Relaxed crystal structures

Sb2Te3 (R-3m), relaxed in r2SCAN+D4:
{"group": "R-3m", "cell": {"a": 4.289, "c": 31.65}, "sites": [["Sb", "6c", 0, 0, 0.396], ["Te", "3a", 0, 0, 0], ["Te", "6c", 0, 0, 0.2172]]}

Bi5Te4I (R3m), relaxed in r2SCAN+D4:
{"group": "R3m", "cell": {"a": 4.422, "c": 64.812}, "sites": [["Te", "3a", 0, 0, 0], ["Bi", "3a", 0, 0, 0.6926], ["Te", "3a", 0, 0, 0.391], ["Bi", "3a", 0, 0, 0.0885], ["Te", "3a", 0, 0, 0.7817], ["Bi", "3a", 0, 0, 0.4899], ["Bi", "3a", 0, 0, 0.1821], ["Te", "3a", 0, 0, 0.8918], ["Bi", "3a", 0, 0, 0.5845], ["I", "3a", 0, 0, 0.2829]]}

Bi3Sb2Te4I (R3m), relaxed in r2SCAN+D4:
{"group": "R3m", "cell": {"a": 4.371, "c": 64.611}, "sites": [["Te", "3a", 0, 0, 0], ["Bi", "3a", 0, 0, 0.6931], ["Te", "3a", 0, 0, 0.3919], ["Bi", "3a", 0, 0, 0.0901], ["Te", "3a", 0, 0, 0.7836], ["Sb", "3a", 0, 0, 0.4911], ["Sb", "3a", 0, 0, 0.1809], ["Te", "3a", 0, 0, 0.8903], ["Bi", "3a", 0, 0, 0.5833], ["I", "3a", 0, 0, 0.2823]]}

Bi2Sb4Te6Se3 (P-3m1), relaxed in r2SCAN+D4:
{"group": "P-3m1", "cell": {"a": 4.243, "c": 30.512}, "sites": [["Se", "1a", 0, 0, 0], ["Bi", "2d", "1/3", "2/3", 0.0618], ["Se", "2d", "2/3", "1/3", 0.1111], ["Te", "2c", 0, 0, 0.2066], ["Sb", "2d", "1/3", "2/3", 0.2626], ["Te", "2d", "2/3", "1/3", 0.3285], ["Sb", "2c", 0, 0, 0.3938], ["Te", "2d", "1/3", "2/3", 0.4502]]}

Bi2Te2Se (P-3m1), relaxed in r2SCAN+D4:
{"group": "P-3m1", "cell": {"a": 4.316, "c": 30.877}, "sites": [["Se", "1a", 0, 0, 0], ["Bi", "2d", "1/3", "2/3", 0.0603], ["Se", "2d", "2/3", "1/3", 0.1078], ["Te", "2c", 0, 0, 0.2015], ["Bi", "2d", "1/3", "2/3", 0.2581], ["Te", "2d", "2/3", "1/3", 0.3256], ["Bi", "2c", 0, 0, 0.393], ["Te", "2d", "1/3", "2/3", 0.4497]]}

BiSbTe2Se (R-3m), relaxed in r2SCAN+D4:
{"group": "R-3m", "cell": {"a": 4.266, "c": 61.095}, "sites": [["Te", "3a", 0, 0, 0], ["Bi", "6c", 0, 0, 0.7012], ["Se", "6c", 0, 0, 0.3922], ["Te", "6c", 0, 0, 0.1062], ["Sb", "6c", 0, 0, 0.8007], ["Te", "3b", 0, 0, 0.5]]}

Bi2Sb4Te7Se2 (P-3m1), relaxed in r2SCAN+D4:
{"group": "P-3m1", "cell": {"a": 4.273, "c": 30.617}, "sites": [["Te", "1a", 0, 0, 0], ["Bi", "2d", "1/3", "2/3", 0.0687], ["Se", "2d", "2/3", "1/3", 0.1172], ["Te", "2c", 0, 0, 0.2103], ["Sb", "2d", "1/3", "2/3", 0.2656], ["Te", "2d", "2/3", "1/3", 0.3307], ["Sb", "2c", 0, 0, 0.3955], ["Te", "2d", "1/3", "2/3", 0.4512]]}

As2Te3 (C2/m), relaxed in PBE:
{"group": "C2/m", "cell": {"a": 15.009, "b": 4.069, "c": 10.15, "beta": 95.65}, "sites": [["Te", "4i", 0.0426, 0, 0.2873], ["Te", "4i", 0.7821, 0, 0.3352], ["Te", "4i", 0.3696, 0, 0.0306], ["As", "4i", 0.6256, 0, 0.4383], ["As", "4i", 0.2057, 0, 0.1407]]}

Sb6Te7Se2 (P-3m1), relaxed in r2SCAN+D4:
{"group": "P-3m1", "cell": {"a": 4.236, "c": 30.583}, "sites": [["Te", "1a", 0, 0, 0], ["Sb", "2d", "1/3", "2/3", 0.0658], ["Se", "2d", "2/3", "1/3", 0.113], ["Te", "2c", 0, 0, 0.2064], ["Sb", "2d", "1/3", "2/3", 0.2624], ["Te", "2d", "2/3", "1/3", 0.3281], ["Sb", "2c", 0, 0, 0.3935], ["Te", "2d", "1/3", "2/3", 0.4498]]}
